Relaxed crystal structures

ScNbOSe3 (P42/mmc), relaxed in r2SCAN+rVV10:
{"group": "P4_2/mmc", "cell": {"a": 3.798, "c": 17.934}, "sites": [["Sc", "2e", 0, 0, 0.25], ["Nb", "2c", 0, 0.5, 0], ["O", "2b", 0.5, 0.5, 0], ["Se", "2f", 0.5, 0.5, 0.25], ["Se", "4g", 0, 0, 0.1004]]}

ScNbOSe3 (C2/m), relaxed in r2SCAN+rVV10:
{"group": "C2/m", "cell": {"a": 6.138, "b": 3.483, "c": 20.808, "beta": 81.23}, "sites": [["Sc", "4i", 0.3009, 0, 0.0632], ["O", "4i", 0.6439, 0, 0.0409], ["Se", "4i", -0.0855, 0, 0.1618], ["Nb", "4i", 0.5392, 0, 0.2451], ["Se", "4i", -0.1703, 0, 0.3246], ["Se", "4i", 0.2709, 0, 0.4603]]}

ScNbOSe2 (R-3m), relaxed in r2SCAN+rVV10:
{"group": "R-3m", "cell": {"a": 3.488, "c": 49.539}, "sites": [["Sc", "6c", 0, 0, 0.3601], ["O", "6c", 0, 0, 0.6835], ["Se", "6c", 0, 0, 0.0671], ["Nb", "6c", 0, 0, 0.7688], ["Se", "6c", 0, 0, 0.1352]]}

ScNbOSe3 (R-3m), relaxed in r2SCAN+rVV10:
{"group": "R-3m", "cell": {"a": 3.591, "c": 61.002}, "sites": [["Sc", "6c", 0, 0, 0.3549], ["O", "6c", 0, 0, 0.6801], ["Se", "6c", 0, 0, 0.051], ["Se", "6c", 0, 0, 0.0904], ["Nb", "6c", 0, 0, 0.7819], ["Se", "6c", 0, 0, 0.1418]]}

ScNbOSe3 (P-1), relaxed in r2SCAN+rVV10:
{"group": "P-1", "cell": {"a": 5.913, "b": 3.554, "c": 23.395, "alpha": 87.66, "beta": 89.89, "gamma": 90.56}, "sites": [["Sc", "2i", 0.3325, -0.0157, 0.0602], ["Sc", "2i", 0.8351, 0.475, 0.0567], ["O", "2i", 0.6714, -0.0246, 0.0406], ["O", "2i", 0.1696, 0.5079, 0.0332], ["Se", "2i", 0.0456, 0.1542, 0.1501], ["Se", "2i", 0.4184, 0.4328, 0.1484], ["Se", "2i", 0.6729, 0.0529, 0.2914], ["Se", "2i", 0.1716, 0.5562, 0.292], ["Nb", "2i", 0.0084, 0.0343, 0.3634], ["Nb", "2i", 0.5087, 0.5331, 0.3631], ["Se", "2i", 0.671, 0.0154, 0.4342], ["Se", "2i", 0.1718, 0.5164, 0.4344]]}

ScNbOSe3 (Pnma), relaxed in r2SCAN+rVV10:
{"group": "Pnma", "cell": {"a": 12.906, "b": 3.524, "c": 11.855}, "sites": [["O", "4c", 0.059, 0.25, 0.0626], ["Sc", "4c", -0.0241, 0.75, 0.1116], ["Nb", "4c", 0.1972, 0.25, 0.1604], ["Se", "4c", 0.104, 0.75, 0.2895], ["Se", "4c", 0.2818, 0.75, 0.0407], ["Se", "4c", 0.3472, 0.25, 0.2986]]}

ScNbOSe3 (P-1), relaxed in r2SCAN+rVV10:
{"group": "P-1", "cell": {"a": 6.095, "b": 3.531, "c": 64.326, "alpha": 90.44, "beta": 92.17, "gamma": 89.68}, "sites": [["Sc", "2i", 0.3417, 0.0026, 0.0208], ["Sc", "2i", 0.8416, 0.5032, 0.0207], ["O", "2i", 0.6722, 0.0031, 0.0128], ["O", "2i", 0.1721, 0.5025, 0.0128], ["Se", "2i", 0.0201, 0.0072, 0.0505], ["Se", "2i", 0.5203, 0.507, 0.0504], ["Sc", "2i", 0.3654, 0.0066, 0.0801], ["Sc", "2i", 0.8653, 0.5153, 0.0801], ["O", "2i", 0.7006, 0.0199, 0.0882], ["O", "2i", 0.2036, 0.5061, 0.0881], ["O", "2i", 0.376, 0.0044, 0.1141], ["O", "2i", 0.8809, 0.5252, 0.1135], ["Sc", "2i", 0.7179, 0.0279, 0.1219], ["Sc", "2i", 0.2152, 0.5079, 0.1217], ["Se", "2i", 0.0624, 0.0404, 0.1512], ["Se", "2i", 0.5622, 0.5336, 0.1506], ["Se", "2i", -0.0055, 0.173, 0.1858], ["Se", "2i", 0.6141, 0.3428, 0.1852], ["Se", "2i", 0.8101, 0.2154, 0.2291], ["Se", "2i", 0.3089, 0.7161, 0.2276], ["Nb", "2i", 0.1679, 0.2203, 0.2539], ["Nb", "2i", 0.6388, 0.7198, 0.254], ["Se", "2i", 0.8332, 0.2224, 0.2784], ["Se", "2i", 0.3286, 0.7233, 0.2799], ["Se", "2i", 0.5142, 0.2254, 0.3261], ["Se", "2i", 0.0134, 0.7253, 0.3261], ["Nb", "2i", 0.1904, 0.2281, 0.3518], ["Nb", "2i", 0.6905, 0.7281, 0.3518], ["Se", "2i", 0.5341, 0.2323, 0.3775], ["Se", "2i", 0.0343, 0.7322, 0.3775], ["Se", "2i", 0.8872, 0.2409, 0.4249], ["Se", "2i", 0.3872, 0.7409, 0.4249], ["Nb", "2i", 0.2311, 0.2452, 0.4506], ["Nb", "2i", 0.7311, 0.7452, 0.4506], ["Se", "2i", 0.9076, 0.2479, 0.4763], ["Se", "2i", 0.4077, 0.7479, 0.4763]]}

ScNbOSe3 (C2/m), relaxed in r2SCAN+rVV10:
{"group": "C2/m", "cell": {"a": 22.556, "b": 3.485, "c": 13.275, "beta": 123.59}, "sites": [["Sc", "4i", 0.0594, 0, 0.2161], ["Sc", "4i", 0.4153, 0, 0.9628], ["Nb", "4i", 0.1649, 0, 0.5202], ["Nb", "4i", 0.3334, 0, 0.1758], ["O", "4i", 0.1049, 0, 0.1215], ["O", "4i", 0.4824, 0, 0.8836], ["Se", "4i", 0.0889, 0, 0.8573], ["Se", "4i", 0.1, 0, 0.6435], ["Se", "4i", 0.2716, 0, 0.3028], ["Se", "4i", 0.275, 0, 0.9291], ["Se", "4i", 0.311, 0, 0.6083], ["Se", "4i", 0.4421, 0, 0.6005]]}
